Relaxed structures: R-3m Ba3P2O8(01-15) on P4/nbm BaAl2Te4(100)

2 cells of Ba3P2O8(01-15) on 2 of BaAl2Te4(100), with [12-3-1] along [01-1]; the film is strained by −0.5% and −2.8% in the plane and +1.4% along its normal. The learned potential PET-MAD placed the film on the substrate, for up to three pairs of terminations. DFT then relaxed up to 6 Å on each side of the interface, with the rest of the substrate held and the rest of the film rigid, and the same atoms of each slab alone.

The strained slab of R-3m Ba3P2O8(01-15) alone (36 Ba, 96 O and 24 P atoms), relaxed in r2SCAN+rVV10:
156
Lattice="6.7176 8.5429 0 -6.7176 8.5429 0 0 0 32" pbc="T T F"
O 5.114 6.575 7.037
O -0.336 8.031 6.966
O 1.755 10.847 7.037
O -3.694 12.303 6.966
O 3.302 8.8 7.092
O -0.057 13.072 7.091
O 1.2 2.049 7.533
O -2.159 6.32 7.533
Ba 2.641 6.394 7.867
P 2.649 9.935 7.869
Ba -0.718 10.666 7.867
P -0.71 14.207 7.869
P 2.337 2.982 8.064
Ba -0.768 3.966 8.053
P -1.022 7.253 8.064
Ba -4.127 8.237 8.053
Ba 5.717 8.882 8.106
Ba 2.359 13.153 8.106
O 3.838 10.851 8.39
O 0.48 15.123 8.39
O -0.01 6.364 8.858
O -3.369 10.636 8.857
O 1.704 4.005 9.064
O -1.655 8.277 9.064
O 1.872 9.397 9.095
O -1.487 13.668 9.095
O -0.483 2.308 10.211
O -2.271 4.613 10.182
O -3.842 6.579 10.211
O 4.496 7.972 10.209
O -5.63 8.884 10.182
O 1.138 12.244 10.209
O 2.552 6.421 10.669
O -0.807 10.692 10.669
Ba 0.471 8.265 10.989
Ba -2.887 12.537 10.989
P 0.449 1.429 11.078
P -2.91 5.701 11.078
Ba 3.708 10.754 11.178
Ba 0.349 15.026 11.178
P 3.663 7.3 11.309
P 0.304 11.571 11.309
Ba 0.306 4.737 11.378
Ba -3.052 9.008 11.378
O 1.587 2.311 11.655
O -1.772 6.582 11.655
O -0.346 0.784 12.217
O -3.705 5.056 12.217
O 4.574 6.414 12.195
O 3 8.372 12.203
O 1.215 10.686 12.195
O -0.358 12.644 12.203
O -1.083 3.702 13.374
O 2.287 4.66 13.387
O 0.71 6.615 13.396
O -4.442 7.974 13.374
O -1.072 8.931 13.387
O -2.649 10.886 13.396
O 3.712 10.713 13.951
O 0.353 14.985 13.951
P 1.646 5.751 14.271
Ba 5.011 8.319 14.264
P -1.712 10.023 14.271
Ba 1.652 12.591 14.264
Ba 1.562 2.276 14.396
Ba -1.797 6.547 14.396
P -1.878 3.07 14.522
P -5.237 7.342 14.522
Ba 1.476 9.044 14.529
Ba -1.883 13.316 14.529
O 2.773 6.652 14.84
O -0.585 10.924 14.84
O -0.944 2.204 15.398
O -2.517 4.162 15.406
O 0.854 5.117 15.421
O -4.302 6.476 15.398
O -5.876 8.434 15.406
O -2.505 9.388 15.421
O 0.117 8.035 16.577
O 3.487 8.993 16.59
O 1.91 10.948 16.599
O -3.241 12.307 16.577
O 0.128 13.264 16.59
O -1.449 15.219 16.599
O 1.553 2.232 17.154
O -1.805 6.503 17.154
Ba -0.506 4.109 17.468
Ba -3.865 8.381 17.468
P 2.847 10.084 17.475
P -0.512 14.356 17.475
Ba 2.762 6.609 17.6
Ba -0.597 10.88 17.6
P -0.678 7.403 17.726
Ba 6.035 9.106 17.733
P -4.037 11.675 17.726
Ba 2.676 13.377 17.733
O 3.973 10.985 18.043
O 0.615 15.257 18.043
O 2.042 4.224 18.609
O 0.257 6.537 18.601
O -1.317 8.495 18.609
O 2.054 9.45 18.624
O -3.102 10.809 18.601
O -1.305 13.721 18.624
O -0.249 2.466 19.802
O -2.031 4.783 19.793
O -3.608 6.738 19.802
O 4.676 8.097 19.78
O -5.389 9.054 19.793
O 1.317 12.368 19.78
O 2.74 6.574 20.342
O -0.618 10.846 20.342
Ba 0.664 8.423 20.614
Ba -2.694 12.695 20.614
P 0.662 1.581 20.689
P -2.697 5.852 20.689
Ba 3.979 10.943 20.822
Ba 0.62 15.214 20.822
P 3.88 7.455 20.92
P 0.521 11.726 20.92
Ba 0.494 4.888 21.021
Ba -2.865 9.159 21.021
O 1.771 2.46 21.331
O -1.587 6.731 21.331
O -0.17 0.906 21.784
O -3.529 5.178 21.784
O 4.811 6.576 21.784
O 3.24 8.542 21.814
O 1.453 10.848 21.784
O -0.118 12.813 21.814
O -0.898 3.752 22.909
O 2.629 4.883 22.934
O -4.256 8.024 22.909
O -0.73 9.154 22.934
O 0.976 6.781 23.165
O -2.383 11.052 23.165
O 3.851 10.849 23.609
O 0.492 15.12 23.609
P 2.006 5.902 23.943
Ba 5.333 8.546 23.889
Ba 1.744 9.188 23.937
P -1.353 10.174 23.943
Ba 1.975 12.818 23.889
Ba -1.615 13.46 23.937
P -1.679 3.219 24.132
P -5.037 7.491 24.132
Ba 1.683 2.499 24.151
Ba -1.675 6.77 24.151
O 3.144 6.844 24.464
O -0.215 11.115 24.464
O -2.329 4.36 24.906
O -5.688 8.631 24.906
O -0.79 2.307 24.971
O -4.149 6.579 24.971
O 1.342 5.119 25.052
O -2.017 9.39 25.052
